Relaxed crystal structures

In3TaS4 (I-43m), relaxed in r2SCAN:
{"group": "I-43m", "cell": {"a": 7.641}, "sites": [["Ta", "2a", 0, 0, 0], ["In", "6b", 0, 0.5, 0.5], ["S", "8c", 0.1718, 0.1718, 0.1718]]}

Tl4In3AlS8 (Cc), relaxed in r2SCAN+rVV10:
{"group": "Cc", "cell": {"a": 10.77, "b": 10.78, "c": 15.016, "beta": 100.02}, "sites": [["Tl", "4a", 0.4324, 0.1684, 0.1183], ["Tl", "4a", 0.4952, 0.196, 0.3866], ["Tl", "4a", 0.183, 0.0718, 0.6243], ["Tl", "4a", 0.7457, 0.0532, 0.8861], ["Al", "4a", 0.3483, 0.1958, 0.8539], ["In", "4a", 0.548, 0.1863, 0.6645], ["In", "4a", 0.0988, 0.0592, 0.3475], ["In", "4a", 0.802, 0.0655, 0.1559], ["S", "4a", -0.0461, 0.9234, 0.2423], ["S", "4a", -0.051, 0.4363, 0.2741], ["S", "4a", 0.1241, 0.4617, 0.0609], ["S", "4a", 0.7382, 0.4117, 0.4436], ["S", "4a", 0.2148, 0.1869, 0.2531], ["S", "4a", 0.7008, 0.1935, 0.2607], ["S", "4a", 0.3834, 0.2889, 0.5555], ["S", "4a", 0.4755, 0.327, 0.9456]]}

Tl3In3SiS8 (Cc), relaxed in r2SCAN+rVV10:
{"group": "Cc", "cell": {"a": 10.69, "b": 10.752, "c": 14.335, "beta": 94.08}, "sites": [["Tl", "4a", 0.4324, 0.1394, 0.1183], ["Tl", "4a", 0.4438, 0.1534, 0.3936], ["Tl", "4a", 0.1811, 0.111, 0.628], ["Si", "4a", 0.3229, 0.2274, 0.8596], ["In", "4a", 0.5461, 0.2285, 0.6628], ["In", "4a", 0.0673, 0.0225, 0.3538], ["In", "4a", 0.7994, 0.0271, 0.163], ["S", "4a", -0.0605, 0.8822, 0.2509], ["S", "4a", -0.076, 0.3943, 0.2758], ["S", "4a", 0.1256, 0.4371, 0.0669], ["S", "4a", 0.7185, 0.3854, 0.4512], ["S", "4a", 0.199, 0.1393, 0.2499], ["S", "4a", 0.6908, 0.1637, 0.2767], ["S", "4a", 0.3973, 0.3363, 0.5543], ["S", "4a", 0.442, 0.3391, 0.9522]]}

Tl3In3Al2S8 (Cc), relaxed in r2SCAN+rVV10:
{"group": "Cc", "cell": {"a": 10.681, "b": 10.499, "c": 14.865, "beta": 95.82}, "sites": [["Tl", "4a", 0.4324, 0.1512, 0.1183], ["Tl", "4a", 0.4456, 0.1529, 0.3906], ["In", "4a", 0.136, 0.0542, 0.6163], ["Tl", "4a", 0.7055, 0.0875, 0.8869], ["Al", "4a", 0.3318, 0.209, 0.8472], ["Al", "4a", 0.5431, 0.2098, 0.658], ["In", "4a", 0.0788, 0.0441, 0.3463], ["In", "4a", 0.7943, 0.0447, 0.1632], ["S", "4a", -0.063, 0.8977, 0.255], ["S", "4a", -0.0638, 0.4083, 0.2511], ["S", "4a", 0.1336, 0.4261, 0.0665], ["S", "4a", 0.744, 0.428, 0.4397], ["S", "4a", 0.1919, 0.1722, 0.2386], ["S", "4a", 0.6833, 0.1694, 0.2711], ["S", "4a", 0.4281, 0.343, 0.5636], ["S", "4a", 0.4662, 0.3193, 0.9438]]}

Tl4ScIn3S8 (Cc), relaxed in r2SCAN:
{"group": "Cc", "cell": {"a": 11.057, "b": 11.024, "c": 15.218, "beta": 101.86}, "sites": [["Tl", "4a", 0.4324, 0.1731, 0.1183], ["Tl", "4a", 0.5076, 0.2132, 0.3789], ["Tl", "4a", 0.1786, 0.0661, 0.6099], ["Tl", "4a", 0.7542, 0.0438, 0.8722], ["Sc", "4a", 0.3544, 0.1829, 0.845], ["In", "4a", 0.5489, 0.1791, 0.6511], ["In", "4a", 0.0979, 0.0687, 0.3352], ["In", "4a", 0.7988, 0.0723, 0.1407], ["S", "4a", -0.0488, 0.9354, 0.231], ["S", "4a", -0.0409, 0.4501, 0.2561], ["S", "4a", 0.1252, 0.4615, 0.0475], ["S", "4a", 0.7297, 0.4221, 0.4351], ["S", "4a", 0.2111, 0.1958, 0.2453], ["S", "4a", 0.7002, 0.1963, 0.244], ["S", "4a", 0.3813, 0.2828, 0.5453], ["S", "4a", 0.486, 0.3289, 0.9393]]}

Tl4ScIn3S8 (Cc), relaxed in r2SCAN+rVV10:
{"group": "Cc", "cell": {"a": 10.957, "b": 10.927, "c": 15.085, "beta": 103.32}, "sites": [["Tl", "4a", 0.4324, 0.1842, 0.1183], ["Tl", "4a", 0.5157, 0.2195, 0.3782], ["Tl", "4a", 0.1816, 0.0556, 0.6128], ["Tl", "4a", 0.7647, 0.036, 0.8723], ["Sc", "4a", 0.3654, 0.1745, 0.8464], ["In", "4a", 0.5519, 0.1703, 0.6486], ["In", "4a", 0.1068, 0.0767, 0.3365], ["In", "4a", 0.8006, 0.0813, 0.1377], ["S", "4a", -0.0436, 0.9428, 0.2295], ["S", "4a", -0.0324, 0.4596, 0.2563], ["S", "4a", 0.1245, 0.4687, 0.0421], ["S", "4a", 0.7399, 0.4267, 0.4372], ["S", "4a", 0.2186, 0.205, 0.2464], ["S", "4a", 0.7061, 0.2052, 0.243], ["S", "4a", 0.3804, 0.2741, 0.5405], ["S", "4a", 0.496, 0.3246, 0.9425]]}

Tl4In3AlS8 (P63/mmc), relaxed in r2SCAN+rVV10:
{"group": "P6_3/mmc", "cell": {"a": 7.549, "c": 14.871}, "sites": [["Al", "2a", 0, 0, 0], ["In", "6g", 0.5, 0, 0], ["Tl", "6h", 0.1672, 0.3344, 0.25], ["Tl", "2d", "1/3", "2/3", 0.75], ["S", "12k", 0.1575, 0.315, 0.594], ["S", "4f", "1/3", "2/3", 0.0956]]}

Tl4In3AlS8 (P4/nbm), relaxed in r2SCAN+rVV10:
{"group": "P4/nbm", "origin": 1, "cell": {"a": 7.802, "c": 13.058}, "sites": [["Tl", "2a", 0, 0, 0], ["Tl", "2b", 0, 0, 0.5], ["Tl", "4g", 0, 0, 0.2465], ["Al", "2c", 0, 0.5, 0], ["In", "2d", 0, 0.5, 0.5], ["In", "4h", 0, 0.5, 0.2445], ["S", "8m", 0.1601, 0.6601, 0.112], ["S", "8m", 0.1685, 0.6685, 0.6276]]}
